Relaxed structures: Fm-3m Au(111) on Fd-3m LuIr2(111)

13 cells of Au(111) on 4 of LuIr2(111), with [4-1-3] along [10-1]; the film is strained by +0.2% and +0.2% in the plane and −0.4% along its normal. The learned potential PET-MAD placed the film on the substrate, for up to three pairs of terminations. DFT then relaxed up to 6 Å on each side of the interface, with the rest of the substrate held and the rest of the film rigid, and the same atoms of each slab alone.

The interface (Au65Ir48Lu24), relaxed in r2SCAN+rVV10:
137
Lattice="10.5085 0 0 -5.2542 9.1006 0 0 0 35.84" pbc="T T F"
Ir 1.298 0.739 6.592
Ir 3.968 0.739 6.586
Ir 6.552 0.739 6.592
Ir 9.223 0.739 6.586
Ir 2.631 3.051 6.581
Ir 7.886 3.051 6.581
Ir -1.33 5.289 6.592
Ir 1.341 5.289 6.586
Ir 3.925 5.289 6.592
Ir 6.595 5.289 6.586
Ir 0.004 7.602 6.581
Ir 5.259 7.602 6.581
Lu 0.004 3.029 7.828
Lu 5.258 3.029 7.828
Lu -2.623 7.579 7.828
Lu 2.631 7.579 7.828
Ir 2.632 1.521 8.676
Ir 7.887 1.521 8.676
Ir 0.005 6.071 8.676
Ir 5.26 6.071 8.676
Lu -2.624 4.547 9.131
Lu 2.63 4.547 9.131
Lu -5.251 9.097 9.131
Lu 0.003 9.097 9.131
Ir -1.297 2.281 10.762
Ir 1.312 2.278 10.772
Ir 3.957 2.281 10.762
Ir 6.566 2.278 10.772
Ir 0.005 4.543 10.766
Ir 5.26 4.543 10.766
Ir -3.925 6.831 10.762
Ir -1.316 6.828 10.772
Ir 1.33 6.831 10.762
Ir 3.939 6.828 10.772
Ir -2.622 9.093 10.766
Ir 2.633 9.093 10.766
Lu 0 0 12.373
Lu 5.254 0 12.373
Lu -2.627 4.55 12.373
Lu 2.627 4.55 12.373
Ir -0.027 3.045 12.951
Ir 5.262 3.051 12.951
Ir -2.631 7.575 12.951
Ir 2.627 7.593 12.987
Lu 7.879 1.504 13.347
Lu 2.623 1.513 13.419
Lu 0.009 6.069 13.351
Lu 5.247 6.074 13.35
Ir -0.002 1.494 15.05
Ir 5.243 1.496 15.061
Ir -1.323 3.793 15.082
Ir 1.322 3.774 15.092
Ir 3.934 3.781 15.078
Ir 6.582 3.796 15.069
Ir -2.627 6.041 15.069
Ir 2.625 6.03 15.125
Ir -3.943 8.337 15.095
Ir -1.311 8.349 15.068
Ir 1.292 8.335 15.147
Ir 3.959 8.35 15.143
Lu 7.872 1.511 16.484
Lu -0.011 6.048 16.497
Lu 5.262 6.054 16.502
Lu 2.622 1.512 16.711
Ir 0.124 0.072 17.288
Ir 5.149 0.065 17.28
Ir 2.623 4.437 17.283
Ir 7.869 4.544 17.308
Lu -0.08 3.079 17.622
Lu 5.34 3.052 17.618
Lu -2.643 7.49 17.615
Lu 2.62 7.557 17.581
Au 8.791 0.821 19.125
Au 4.205 5.56 19.165
Au 0.083 7.229 19.151
Au 3.309 0.081 19.647
Au 3.505 2.842 19.64
Au 7.433 3.056 19.622
Au -1.11 4.899 19.62
Au 6.825 5.7 19.619
Au 6.001 0.81 19.73
Au 0.996 1.609 19.665
Au 1.538 4.813 19.725
Au 5.519 8.018 19.723
Au 2.609 7.571 20.339
Au -0.668 2.524 21.822
Au 5.107 3.839 21.837
Au -1.873 7.257 21.777
Au 1.513 0.246 22.108
Au 4.228 1.187 22.109
Au 7.096 1.746 22.133
Au 2.076 3.067 22.1
Au 0.16 5.286 22.136
Au 5.821 6.607 22.127
Au 7.856 4.534 22.151
Au 3.065 5.723 22.2
Au 0.775 8.106 22.196
Au 3.968 8.903 22.2
Au 7.45 0.093 24.474
Au -0.229 0.793 24.474
Au 2.6 1.493 24.474
Au 5.429 2.193 24.474
Au 8.258 2.893 24.474
Au 0.579 3.593 24.474
Au 3.408 4.293 24.474
Au 6.237 4.993 24.474
Au -1.442 5.693 24.474
Au 1.387 6.393 24.474
Au 4.216 7.093 24.474
Au -3.463 7.793 24.474
Au -0.633 8.493 24.474
Au 5.838 0.558 26.836
Au 8.667 1.258 26.836
Au 0.988 1.958 26.836
Au 3.817 2.658 26.836
Au 6.646 3.358 26.836
Au -1.033 4.058 26.836
Au 1.796 4.758 26.836
Au 4.626 5.458 26.836
Au -3.054 6.158 26.836
Au -0.224 6.858 26.836
Au 2.605 7.558 26.836
Au 5.434 8.258 26.836
Au -2.245 8.958 26.836
Au 1.393 0.326 29.253
Au 4.222 1.026 29.253
Au 7.051 1.726 29.253
Au -0.628 2.426 29.253
Au 2.201 3.126 29.253
Au 5.03 3.826 29.253
Au 7.86 4.526 29.253
Au 0.18 5.226 29.253
Au 3.01 5.926 29.253
Au 5.839 6.626 29.253
Au -1.84 7.326 29.253
Au 0.989 8.026 29.253
Au 3.818 8.726 29.253

The strained slab of Fm-3m Au(111) alone (Au65), relaxed in r2SCAN+rVV10:
65
Lattice="10.5085 0 0 -5.2542 9.1006 0 0 0 23.04" pbc="T T F"
Au 5.845 0.604 6.792
Au 8.674 1.304 6.793
Au 0.995 2.004 6.793
Au 3.825 2.704 6.793
Au 6.654 3.404 6.792
Au -1.026 4.104 6.793
Au 1.803 4.804 6.794
Au 4.633 5.504 6.793
Au -3.047 6.205 6.793
Au -0.218 6.905 6.793
Au 2.612 7.604 6.792
Au 5.441 8.305 6.792
Au -2.238 9.005 6.792
Au 1.393 0.361 9.183
Au 4.222 1.062 9.183
Au 7.051 1.762 9.183
Au -0.628 2.462 9.183
Au 2.201 3.162 9.183
Au 5.03 3.862 9.183
Au 7.859 4.562 9.183
Au 0.18 5.262 9.183
Au 3.01 5.963 9.183
Au 5.839 6.662 9.183
Au -1.84 7.362 9.183
Au 0.989 8.063 9.183
Au 3.818 8.763 9.183
Au 7.459 0.109 11.528
Au -0.22 0.809 11.528
Au 2.609 1.509 11.528
Au 5.438 2.209 11.528
Au 8.268 2.909 11.528
Au 0.588 3.609 11.528
Au 3.417 4.309 11.528
Au 6.247 5.009 11.528
Au -1.433 5.709 11.528
Au 1.397 6.409 11.528
Au 4.226 7.109 11.528
Au -3.454 7.809 11.528
Au -0.624 8.509 11.528
Au 5.848 0.574 13.89
Au 8.677 1.274 13.89
Au 0.997 1.974 13.89
Au 3.827 2.674 13.89
Au 6.656 3.374 13.89
Au -1.023 4.074 13.89
Au 1.806 4.774 13.89
Au 4.635 5.474 13.89
Au -3.044 6.174 13.89
Au -0.215 6.874 13.89
Au 2.614 7.574 13.89
Au 5.443 8.274 13.89
Au -2.236 8.974 13.89
Au 1.402 0.342 16.308
Au 4.231 1.042 16.308
Au 7.061 1.742 16.308
Au -0.619 2.442 16.308
Au 2.211 3.142 16.308
Au 5.04 3.842 16.308
Au 7.869 4.542 16.308
Au 0.19 5.242 16.308
Au 3.019 5.942 16.308
Au 5.848 6.642 16.308
Au -1.831 7.342 16.308
Au 0.998 8.042 16.308
Au 3.827 8.742 16.308

The interface (Au65Ir48Lu24), relaxed in r2SCAN+rVV10:
137
Lattice="10.5085 0 0 -5.2542 9.1006 0 0 0 36" pbc="T T F"
Lu 2.626 1.516 6.529
Lu 7.88 1.516 6.529
Lu -0.001 6.066 6.529
Lu 5.253 6.066 6.529
Ir 2.627 4.546 6.856
Ir 7.882 4.546 6.856
Ir 0 9.097 6.856
Ir 5.254 9.097 6.856
Lu 0.004 3.032 7.618
Lu 5.258 3.032 7.618
Lu -2.623 7.582 7.618
Lu 2.631 7.582 7.618
Ir 1.3 0.749 9.081
Ir 3.959 0.743 9.079
Ir 6.554 0.749 9.081
Ir 9.214 0.743 9.079
Ir 2.638 3.048 9.074
Ir 7.892 3.048 9.074
Ir -1.327 5.299 9.081
Ir 1.332 5.293 9.079
Ir 3.927 5.299 9.081
Ir 6.586 5.293 9.079
Ir 0.011 7.599 9.074
Ir 5.265 7.599 9.074
Lu 0.002 3.032 10.761
Lu 5.256 3.032 10.761
Lu -2.626 7.582 10.761
Lu 2.629 7.582 10.761
Ir 2.628 1.517 11.205
Ir 7.883 1.517 11.205
Ir 0.001 6.068 11.205
Ir 5.255 6.068 11.205
Lu 0 0 11.759
Lu 5.254 0 11.759
Lu -2.627 4.55 11.759
Lu 2.627 4.55 11.759
Ir 7.845 0.02 13.346
Ir 1.281 6.812 13.342
Ir 2.636 0.021 13.383
Ir 1.321 2.262 13.369
Ir 3.91 2.291 13.385
Ir 6.574 2.294 13.384
Ir 9.161 2.263 13.387
Ir -0.017 4.559 13.388
Ir 5.241 4.583 13.354
Ir -1.308 6.806 13.368
Ir 3.951 6.838 13.378
Ir 6.545 6.836 13.371
Lu -5.233 9.099 14.947
Lu 5.242 0.039 14.977
Lu -2.617 4.566 14.995
Lu 2.613 4.577 14.984
Ir 2.551 7.584 15.44
Ir 0.004 3.008 15.486
Ir 5.233 3.09 15.483
Ir -2.607 7.566 15.486
Lu 2.647 1.529 16.305
Lu 7.924 1.569 16.267
Lu 5.238 6.047 16.299
Lu -0.02 6.093 16.309
Ir 3.996 8.398 17.346
Ir 1.413 3.847 17.443
Ir 6.682 3.801 17.531
Ir -3.967 8.281 17.527
Ir -1.271 8.401 17.519
Ir 1.321 8.46 17.521
Ir 0.09 1.472 17.591
Ir 5.255 1.571 17.552
Ir 3.968 3.882 17.63
Ir -2.59 6.05 17.608
Ir 2.562 6.154 17.591
Ir -1.218 3.79 17.658
Au 7.325 1.304 19.526
Au 6.121 6.494 19.747
Au 2.44 2.846 19.847
Au 0.415 4.929 19.799
Au 1.624 0.221 19.977
Au 4.485 0.599 19.971
Au -0.554 2.247 20.045
Au 5.319 3.333 19.969
Au 7.97 4.339 19.968
Au 3.499 5.512 20.003
Au -1.49 7.027 19.951
Au 1.418 7.526 20.014
Au 4.131 8.484 20.016
Au 0.027 0.549 22.337
Au 2.878 1.203 22.292
Au 5.723 1.842 22.287
Au 8.442 2.635 22.301
Au 0.855 3.305 22.279
Au 3.706 3.941 22.315
Au 6.464 4.751 22.27
Au -1.157 5.385 22.268
Au 1.69 6.032 22.307
Au 4.507 6.815 22.3
Au -3.197 7.512 22.265
Au -0.342 8.148 22.302
Au 2.461 8.929 22.28
Au 6.102 0.253 24.647
Au 8.932 0.953 24.647
Au 1.252 1.653 24.647
Au 4.081 2.353 24.647
Au 6.911 3.053 24.647
Au -0.769 3.753 24.647
Au 2.061 4.453 24.647
Au 4.89 5.153 24.647
Au -2.789 5.853 24.647
Au 0.04 6.553 24.647
Au 2.869 7.253 24.647
Au 5.698 7.953 24.647
Au -1.981 8.653 24.647
Au 1.661 0.017 27.009
Au 4.491 0.717 27.009
Au 7.32 1.417 27.009
Au -0.359 2.118 27.009
Au 2.47 2.818 27.009
Au 5.299 3.518 27.009
Au -2.38 4.218 27.009
Au 0.449 4.918 27.009
Au 3.278 5.618 27.009
Au 6.107 6.318 27.009
Au -1.572 7.018 27.009
Au 1.257 7.718 27.009
Au 4.086 8.418 27.009
Au 0.045 0.486 29.426
Au 2.874 1.186 29.426
Au 5.704 1.886 29.426
Au 8.533 2.586 29.426
Au 0.854 3.286 29.426
Au 3.683 3.986 29.426
Au 6.512 4.686 29.426
Au -1.167 5.386 29.426
Au 1.662 6.086 29.426
Au 4.491 6.786 29.426
Au -3.188 7.486 29.426
Au -0.359 8.186 29.426
Au 2.47 8.886 29.426

The interface (Au65Ir48Lu24), relaxed in r2SCAN+rVV10:
137
Lattice="10.5085 0 0 -5.2542 9.1006 0 0 0 38.4" pbc="T T F"
Ir -2.615 4.542 7.312
Ir 2.639 4.542 7.312
Ir -5.243 9.093 7.312
Ir 0.012 9.093 7.312
Lu 0.004 3.026 7.791
Lu 5.258 3.026 7.791
Lu -2.623 7.577 7.791
Lu 2.631 7.577 7.791
Ir 1.314 0.738 9.413
Ir 6.568 0.738 9.413
Ir 3.956 0.756 9.406
Ir 9.21 0.756 9.406
Ir 2.621 3.028 9.387
Ir 7.875 3.028 9.387
Ir -1.313 5.288 9.413
Ir 1.329 5.306 9.406
Ir 3.941 5.288 9.413
Ir 6.583 5.306 9.406
Ir -0.006 7.578 9.387
Ir 5.248 7.578 9.387
Lu 0.002 3.026 11.002
Lu 5.256 3.026 11.002
Lu -2.626 7.576 11.002
Lu 2.629 7.576 11.002
Ir 2.629 1.513 11.535
Ir 7.883 1.513 11.535
Ir 0.002 6.063 11.535
Ir 5.256 6.063 11.535
Lu 2.626 4.543 12.049
Lu 7.88 4.543 12.049
Lu -0.001 9.093 12.049
Lu 5.253 9.093 12.049
Ir 2.627 0 13.685
Ir 7.881 0 13.685
Ir -1.314 2.275 13.685
Ir 1.314 2.275 13.685
Ir 3.941 2.275 13.685
Ir 6.568 2.275 13.685
Ir 0 4.55 13.685
Ir 5.254 4.55 13.685
Ir -3.941 6.825 13.685
Ir -1.314 6.825 13.685
Ir 1.314 6.825 13.685
Ir 3.941 6.825 13.685
Lu 0.001 0.015 15.285
Lu 5.237 0.013 15.279
Lu 2.619 4.548 15.283
Lu 7.874 4.554 15.29
Ir -0.017 3.045 15.834
Ir 5.263 3.047 15.833
Ir -2.631 7.559 15.832
Ir 2.631 7.585 15.832
Lu 2.626 1.521 16.291
Lu 7.879 1.504 16.292
Lu 0.01 6.079 16.283
Lu 5.242 6.08 16.281
Ir -0.012 1.515 17.915
Ir 5.234 1.529 17.926
Ir -1.34 3.807 17.934
Ir 1.319 3.793 17.906
Ir 3.912 3.803 17.897
Ir 6.57 3.822 17.929
Ir 2.612 6.045 17.939
Ir -3.95 8.37 17.902
Ir -1.309 8.367 17.885
Ir 1.278 8.373 17.904
Ir 3.961 8.365 17.934
Ir -2.634 6.069 17.961
Lu 7.836 1.605 19.432
Lu -0.057 6.033 19.414
Lu 5.289 6.054 19.406
Lu 2.614 1.526 19.45
Au 2.586 7.606 20.206
Au 0.056 0.022 20.348
Au 5.216 0.006 20.32
Au 2.622 4.506 20.36
Au -1.239 3.769 20.994
Au 6.454 3.792 21.003
Au -2.656 6.219 20.971
Au 1.012 2.444 21.656
Au 4.231 2.418 21.653
Au -2.518 8.822 21.674
Au 8.122 0.605 21.919
Au 4.422 6.542 21.898
Au 0.722 6.615 21.922
Au 6.617 2.15 23.624
Au 6.461 6.934 23.625
Au -1.026 2.182 23.737
Au 5.066 4.439 23.687
Au -2.589 4.573 23.667
Au 0.19 4.651 23.728
Au -1.311 7.089 23.764
Au 1.318 0.602 23.858
Au 4.169 0.822 23.902
Au 2.532 3.134 23.864
Au 2.683 5.937 23.878
Au 1.223 8.435 23.863
Au 4.073 8.422 23.972
Au 7.538 0 26.224
Au -0.142 0.701 26.224
Au 2.688 1.401 26.224
Au 5.517 2.101 26.224
Au 8.346 2.801 26.224
Au 0.667 3.501 26.224
Au 3.496 4.201 26.224
Au 6.325 4.901 26.224
Au -1.354 5.601 26.224
Au 1.475 6.301 26.224
Au 4.304 7.001 26.224
Au -3.375 7.701 26.224
Au -0.546 8.401 26.224
Au 5.926 0.465 28.586
Au 8.755 1.165 28.586
Au 1.076 1.865 28.586
Au 3.905 2.565 28.586
Au 6.734 3.266 28.586
Au -0.945 3.966 28.586
Au 1.884 4.666 28.586
Au 4.714 5.366 28.586
Au -2.966 6.066 28.586
Au -0.137 6.766 28.586
Au 2.693 7.466 28.586
Au 5.522 8.166 28.586
Au -2.157 8.866 28.586
Au 1.481 0.234 31.003
Au 4.31 0.934 31.003
Au 7.139 1.634 31.003
Au -0.54 2.334 31.003
Au 2.289 3.034 31.003
Au 5.118 3.734 31.003
Au 7.947 4.434 31.003
Au 0.268 5.134 31.003
Au 3.097 5.834 31.003
Au 5.927 6.534 31.003
Au -1.753 7.234 31.003
Au 1.077 7.934 31.003
Au 3.906 8.634 31.003
